Relaxed point defects in La3Sr4Pd17 (P-43m)

Each is one defect in a periodic cell, named by the atoms that it adds and removes. Nearby atoms may have rearranged, and its site needn't be the most stable one. Unless it was free, the lattice is the bulk crystal's, which may come from another functional.

One Pd vacancy (La6Pd33Sr8), relaxed in r2SCAN:
47
Lattice="7.787 7.787 0 7.787 0 7.787 -15.574 -15.574 -15.574" pbc="T T T"
La -11.68 -11.68 -15.47
Sr -13.988 -13.988 -13.988
Sr -9.373 -9.373 -13.988
Pd -10.722 -12.639 -12.639
Pd -6.753 -8.821 -12.566
La -11.68 -15.47 -11.68
La -7.891 -11.68 -11.68
Pd -10.722 -10.722 -10.722
Pd -8.783 -8.783 -10.728
Pd -6.791 -6.791 -10.728
Pd -4.852 -4.852 -10.722
Sr -6.024 -9.55 -9.55
Sr -9.373 -13.988 -9.373
Pd -6.753 -12.566 -8.821
Pd -8.783 -10.728 -8.783
Pd -3.008 -8.821 -8.821
Pd -4.846 -6.791 -8.783
La -3.893 -3.893 -7.891
Pd -7.787 -7.787 -7.787
Pd -6.791 -10.728 -6.791
Pd -4.846 -8.783 -6.791
Pd -3.008 -6.753 -6.753
Pd -1.034 -4.779 -6.753
Sr -6.024 -6.024 -6.024
Sr -1.763 -1.763 -6.024
Pd -4.852 -10.722 -4.852
Pd -1.034 -6.753 -4.779
Pd -2.943 -4.844 -4.844
Pd 0.996 -0.996 -4.846
La -3.893 -7.891 -3.893
La 0.104 -3.893 -3.893
Pd -1.034 -1.034 -3.008
Pd 1.034 1.034 -3.008
Pd -2.943 -2.943 -2.943
Pd 2.943 2.943 -2.943
Sr -1.763 -6.024 -1.763
Sr 1.586 -1.586 -1.586
Pd 0.996 -4.846 -0.996
Pd -1.034 -3.008 -1.034
Pd 4.846 -0.996 -0.996
Pd 3.008 1.034 -1.034
Pd 1.034 -3.008 1.034
Pd 3.008 -1.034 1.034
Pd 4.846 0.996 0.996
Pd 6.791 2.941 0.996
Pd 2.943 -2.943 2.943
Pd 6.791 0.996 2.941
